Relaxed structures from a DFT study of an adatom of Cu on free-standing monolayer InSe

They can include metastable forms and reference structures, such as a clean host or a free molecule. Learned potentials proposed many of the starting structures, and made any amorphous part.

A slab (CuIn72Se72, charge +1), relaxed in rev-vdW-DF2:
145
Lattice="24.2958 0 0 -12.1479 21.0408 0 0 0 21" pbc="T T F"
Se -0.012 2.331 7.79
Se 4.07 2.325 7.782
Se 8.102 2.337 7.797
Se 12.144 2.337 7.797
Se 16.176 2.326 7.782
Se 20.258 2.331 7.789
Se 6.075 5.845 7.796
Se 10.123 5.844 7.797
Se 14.171 5.846 7.796
Se -2.026 5.863 7.782
Se 2.024 5.869 7.78
Se 18.222 5.87 7.781
Se -4.05 9.358 7.8
Se -0.001 9.358 7.8
Se 4.05 9.355 7.796
Se 8.098 9.351 7.796
Se 12.148 9.352 7.797
Se 16.196 9.355 7.797
Se -6.072 12.86 7.798
Se -2.025 12.861 7.8
Se 2.022 12.86 7.797
Se 6.071 12.856 7.795
Se 10.123 12.856 7.795
Se 14.175 12.856 7.797
Se -8.093 16.363 7.802
Se -4.048 16.364 7.801
Se -0.003 16.365 7.8
Se 4.043 16.363 7.8
Se 8.077 16.354 7.78
Se 12.169 16.354 7.782
Se -10.107 19.862 7.783
Se -6.07 19.868 7.802
Se -2.025 19.87 7.798
Se 2.019 19.869 7.801
Se 6.057 19.862 7.782
Se 10.123 19.887 7.79
In -2.025 3.535 9.049
In 2.04 3.517 9.003
In 18.206 3.516 9.003
In 10.123 17.516 9.003
In 8.073 21.027 9.05
In 8.105 0.001 9.09
In 12.141 0.001 9.09
In 6.087 3.512 9.086
In 10.123 3.51 9.09
In 14.159 3.512 9.087
In -4.051 7.029 9.086
In 0.001 7.028 9.085
In 4.06 7.023 9.085
In 8.103 7.016 9.087
In 12.144 7.016 9.088
In 16.185 7.023 9.087
In -6.078 10.526 9.089
In -2.025 10.529 9.092
In 2.028 10.526 9.088
In 6.076 10.519 9.088
In 10.123 10.516 9.087
In 14.17 10.519 9.09
In -8.096 14.021 9.09
In -4.049 14.028 9.093
In -0.001 14.028 9.092
In 4.046 14.021 9.088
In 8.096 14.013 9.085
In 12.15 14.013 9.086
In -10.112 17.526 9.088
In -6.067 17.53 9.094
In -2.025 17.534 9.093
In 2.017 17.53 9.092
In 6.062 17.526 9.086
In -12.123 21.026 9.051
In -8.086 21.034 9.088
In 4.036 21.035 9.087
In 2.11 3.558 11.803
In 18.138 3.556 11.803
In 10.122 17.436 11.803
In 8.107 0.001 11.897
In 12.139 0.001 11.896
In 6.089 3.513 11.895
In 10.123 3.511 11.898
In 14.157 3.513 11.896
In -2.026 3.638 11.852
In -4.059 7.036 11.896
In 0.009 7.036 11.894
In 4.062 7.025 11.894
In 8.103 7.016 11.895
In 12.143 7.016 11.896
In 16.184 7.025 11.896
In -6.079 10.528 11.896
In -2.025 10.529 11.899
In 2.03 10.528 11.894
In 6.077 10.519 11.896
In 10.123 10.515 11.895
In 14.168 10.519 11.898
In -8.095 14.02 11.897
In -4.049 14.028 11.9
In -0.001 14.028 11.899
In 4.045 14.019 11.894
In 8.095 14.01 11.894
In 12.15 14.01 11.895
In -10.11 17.515 11.897
In -6.068 17.53 11.901
In -2.025 17.534 11.9
In 2.018 17.53 11.899
In 6.059 17.515 11.895
In -12.035 20.976 11.854
In -8.077 21.038 11.898
In 4.026 21.038 11.896
In 7.985 20.976 11.853
Cu 22.269 1.17 13.137
Se 4.038 2.345 13.173
Se 8.099 2.338 13.19
Se 12.147 2.338 13.19
Se 16.209 2.344 13.173
Se 0.05 2.367 13.202
Se 20.195 2.367 13.207
Se 2.024 5.834 13.173
Se 6.075 5.846 13.186
Se 10.123 5.846 13.189
Se 14.17 5.846 13.187
Se 18.222 5.833 13.173
Se -2.024 5.886 13.218
Se -4.053 9.359 13.19
Se 0.004 9.358 13.189
Se 4.049 9.353 13.188
Se 8.099 9.351 13.188
Se 12.146 9.351 13.189
Se 16.197 9.353 13.19
Se -6.074 12.859 13.192
Se -2.025 12.86 13.192
Se 2.024 12.858 13.191
Se 6.073 12.858 13.189
Se 10.122 12.856 13.185
Se 14.173 12.858 13.19
Se -8.095 16.358 13.191
Se -4.048 16.365 13.193
Se -0.001 16.364 13.193
Se 4.045 16.358 13.189
Se 8.108 16.371 13.172
Se 12.136 16.371 13.173
Se 10.123 19.814 13.203
Se -10.089 19.851 13.22
Se -6.067 19.873 13.191
Se -2.025 19.872 13.192
Se 2.017 19.872 13.19
Se 6.039 19.851 13.219

A slab (CuIn72Se72, net moment 1 μB), relaxed in rev-vdW-DF2:
145
Lattice="24.2958 0 0 -12.1479 21.0408 0 0 0 21" pbc="T T F"
Se -0.001 2.453 7.592
Se -10.025 19.814 7.593
Se 9.94 19.767 7.586
Se 2.032 5.87 7.75
Se 4.055 2.341 7.795
Se 8.104 2.338 7.768
Se 12.15 2.337 7.768
Se 16.194 2.337 7.759
Se 20.24 2.311 7.778
Se 6.077 5.85 7.769
Se 10.125 5.846 7.767
Se 14.173 5.846 7.764
Se 18.221 5.841 7.762
Se -2.031 5.854 7.768
Se -4.053 9.353 7.764
Se -0.003 9.359 7.761
Se 4.049 9.354 7.768
Se 8.098 9.354 7.768
Se 12.148 9.352 7.764
Se 16.197 9.352 7.767
Se -6.075 12.855 7.764
Se -2.027 12.857 7.765
Se 2.022 12.858 7.768
Se 6.065 12.853 7.762
Se 10.12 12.856 7.76
Se 14.169 12.86 7.763
Se -8.094 16.355 7.768
Se -4.045 16.36 7.761
Se -0.002 16.363 7.768
Se 4.041 16.361 7.764
Se 8.091 16.354 7.799
Se 12.121 16.372 7.777
Se -6.049 19.867 7.751
Se -2.023 19.871 7.767
Se 2.015 19.867 7.762
Se 6.06 19.871 7.8
In 12.054 20.987 8.58
In -2.012 3.494 9.018
In 2 3.511 9.028
In 0.004 7.02 9.044
In -6.066 17.535 9.044
In -10.128 17.551 9.017
In -8.109 21.018 9.03
In 8.103 -0.001 9.057
In 12.148 -0.002 9.057
In 16.175 0.004 9.061
In 6.092 3.517 9.063
In 10.13 3.509 9.057
In 14.175 3.508 9.055
In 18.216 3.503 9.053
In 4.05 7.019 9.057
In 8.104 7.019 9.057
In 12.151 7.016 9.055
In 16.198 7.012 9.054
In 20.239 7.017 9.057
In -6.074 10.521 9.058
In -2.028 10.521 9.054
In 2.022 10.521 9.056
In 6.072 10.522 9.057
In 10.126 10.523 9.055
In 14.171 10.522 9.054
In -4.051 14.024 9.054
In -0.004 14.026 9.057
In 4.046 14.026 9.059
In 8.09 14.007 9.061
In 12.142 14.024 9.053
In 16.196 14.02 9.057
In -2.026 17.532 9.056
In 2.022 17.532 9.059
In 6.055 17.524 9.074
In 10.105 17.544 9.091
In 8.098 21.02 9.092
In 1.071 0.619 11.046
In 22.284 3.467 11.833
In -0.003 7.021 11.85
In -6.069 17.529 11.85
In 14.144 17.565 11.833
In 4.112 0.01 11.873
In 8.118 0.003 11.863
In 12.153 -0.001 11.863
In 16.183 0.003 11.862
In 6.12 3.534 11.865
In 10.14 3.512 11.864
In 14.18 3.509 11.862
In 18.219 3.502 11.858
In 2.064 3.555 11.872
In 4.061 7.029 11.864
In 8.11 7.026 11.864
In 12.154 7.018 11.862
In 16.201 7.014 11.861
In 20.246 7.009 11.861
In -6.073 10.521 11.865
In -2.029 10.52 11.861
In 2.021 10.52 11.863
In 6.075 10.526 11.863
In 10.129 10.527 11.862
In 14.174 10.524 11.861
In -4.053 14.024 11.861
In -0.005 14.025 11.863
In 4.047 14.027 11.867
In 8.094 14.014 11.862
In 12.142 14.028 11.859
In 16.192 14.03 11.861
In -2.027 17.531 11.863
In 2.023 17.533 11.867
In 6.063 17.528 11.876
In 10.132 17.608 11.914
In 8.167 21.012 11.915
Se 20.255 2.342 13.138
Se 4.088 2.361 13.142
Se -2.016 5.818 13.118
Se 8.096 16.347 13.131
Se -8.117 16.387 13.118
Se 12.156 16.372 13.137
Se 6.057 19.879 13.131
Se 0 2.317 13.17
Se 8.12 2.339 13.159
Se 12.158 2.338 13.153
Se 16.199 2.34 13.156
Se 10.13 5.849 13.153
Se 14.176 5.847 13.151
Se 18.223 5.84 13.15
Se 2.027 5.879 13.17
Se 6.085 5.863 13.16
Se -4.049 9.347 13.153
Se -0.005 9.35 13.151
Se 4.05 9.36 13.156
Se 8.103 9.36 13.153
Se 12.151 9.354 13.152
Se 16.197 9.352 13.15
Se -6.079 12.861 13.153
Se -2.03 12.856 13.152
Se 2.019 12.856 13.153
Se 6.068 12.854 13.159
Se 10.126 12.859 13.157
Se 14.169 12.862 13.151
Se -4.053 16.362 13.151
Se -0.005 16.362 13.152
Se 4.037 16.358 13.165
Se -10.143 19.883 13.168
Se -6.042 19.857 13.171
Se -2.018 19.869 13.156
Se 2.018 19.869 13.159
Cu 11.952 20.928 13.214
Se 9.954 19.774 13.414

A slab (CuIn72Se72, charge -1), relaxed in rev-vdW-DF2:
145
Lattice="24.2958 0 0 -12.1479 21.0408 0 0 0 21" pbc="T T F"
Se 9.823 19.698 7.53
Se 12.143 2.339 7.935
Se 16.186 2.34 7.905
Se 20.249 2.322 7.911
Se 0.008 2.357 7.866
Se 10.12 5.843 7.943
Se 14.171 5.848 7.926
Se 18.226 5.843 7.919
Se -2.021 5.852 7.939
Se 2.032 5.874 7.902
Se 4.046 9.341 7.946
Se 8.097 9.346 7.935
Se 12.15 9.349 7.926
Se -4.053 9.351 7.927
Se -0.006 9.351 7.94
Se 16.198 9.352 7.928
Se 2.01 12.847 7.928
Se 6.05 12.831 7.909
Se 10.12 12.847 7.905
Se -6.076 12.856 7.927
Se -2.032 12.854 7.929
Se 14.173 12.863 7.919
Se 4.012 16.343 7.898
Se 8.05 16.305 7.9
Se -8.091 16.365 7.94
Se -4.053 16.36 7.94
Se -0.017 16.358 7.928
Se 12.135 16.376 7.911
Se -10.103 19.87 7.867
Se -6.044 19.863 7.902
Se -2.035 19.874 7.946
Se 1.989 19.865 7.909
Se 5.998 19.859 7.9
Se 4.045 2.335 8.021
Se 8.096 2.334 7.959
Se 6.07 5.844 7.959
In 11.771 20.824 9.034
In 10.065 17.571 9.13
In 8.102 20.971 9.13
In 12.139 -0.002 9.223
In 16.157 0.001 9.199
In -1.983 3.472 9.183
In 1.973 3.509 9.244
In 10.122 3.504 9.234
In 14.177 3.506 9.211
In 18.231 3.489 9.192
In -4.043 7.008 9.217
In 0.019 7 9.22
In 4.025 7 9.238
In 8.095 7.014 9.234
In 12.15 7.015 9.22
In 16.206 7.009 9.211
In -6.072 10.522 9.218
In -2.031 10.517 9.22
In 2.019 10.514 9.226
In 6.068 10.513 9.223
In 10.125 10.525 9.211
In 14.173 10.53 9.211
In -8.101 14.035 9.217
In -4.055 14.023 9.22
In -0.009 14.022 9.218
In 4.04 14.018 9.206
In 8.079 13.992 9.199
In 12.137 14.043 9.192
In -2.033 17.532 9.226
In 2.012 17.531 9.206
In 6.042 17.516 9.179
In -10.133 17.588 9.184
In -6.076 17.557 9.221
In -8.122 20.995 9.244
In -4.073 21.026 9.238
In 6.078 3.509 9.261
In 1.276 0.737 11.096
In 12.168 -0.001 12.026
In 16.203 0.002 11.997
In -1.977 3.459 11.996
In 10.139 3.507 12.039
In 14.19 3.506 12.018
In 18.24 3.491 11.995
In -4.035 7.004 12.02
In 0.013 7.017 12.034
In 4.049 7.033 12.049
In 8.106 7.027 12.039
In 12.157 7.019 12.025
In 16.211 7.01 12.018
In -6.069 10.523 12.024
In -2.029 10.522 12.025
In 2.025 10.525 12.031
In 6.083 10.538 12.026
In 10.131 10.536 12.018
In 14.177 10.534 12.018
In -8.099 14.044 12.02
In -4.05 14.022 12.025
In -0.001 14.027 12.024
In 4.054 14.032 12.014
In 8.103 14.031 11.997
In 12.144 14.051 11.995
In -6.064 17.543 12.034
In -2.02 17.532 12.031
In 2.032 17.535 12.014
In 6.077 17.536 11.981
In -10.141 17.599 11.996
In 10.148 17.653 11.962
In -4.033 21.03 12.049
In 8.215 21.002 11.962
In 6.11 3.528 12.06
In 2.051 3.621 12.083
In -7.986 21.006 12.083
Se 20.262 2.307 13.249
Se 8.122 16.378 13.225
Se 12.129 16.394 13.25
Se 6.097 19.885 13.225
Cu 12.026 20.97 13.212
Se 8.13 2.334 13.34
Se 12.171 2.339 13.317
Se 16.212 2.336 13.298
Se 4.084 2.358 13.318
Se -2.015 5.825 13.289
Se 14.183 5.846 13.308
Se 18.231 5.829 13.299
Se 6.087 5.874 13.34
Se 10.136 5.852 13.321
Se -4.05 9.347 13.314
Se -0.006 9.365 13.317
Se 4.062 9.381 13.324
Se 8.111 9.371 13.317
Se 12.154 9.359 13.308
Se 16.198 9.352 13.305
Se -6.078 12.859 13.314
Se -2.024 12.859 13.317
Se 2.029 12.868 13.311
Se 6.079 12.874 13.309
Se 10.129 12.872 13.298
Se 14.164 12.873 13.299
Se -8.111 16.383 13.289
Se -4.04 16.353 13.317
Se 0.011 16.364 13.311
Se 4.058 16.37 13.295
Se -1.993 19.868 13.324
Se 2.041 19.869 13.309
Se 0.01 2.351 13.367
Se 2.035 5.945 13.417
Se -5.982 19.83 13.417
Se -10.107 19.874 13.367
Se 10.014 19.808 13.47
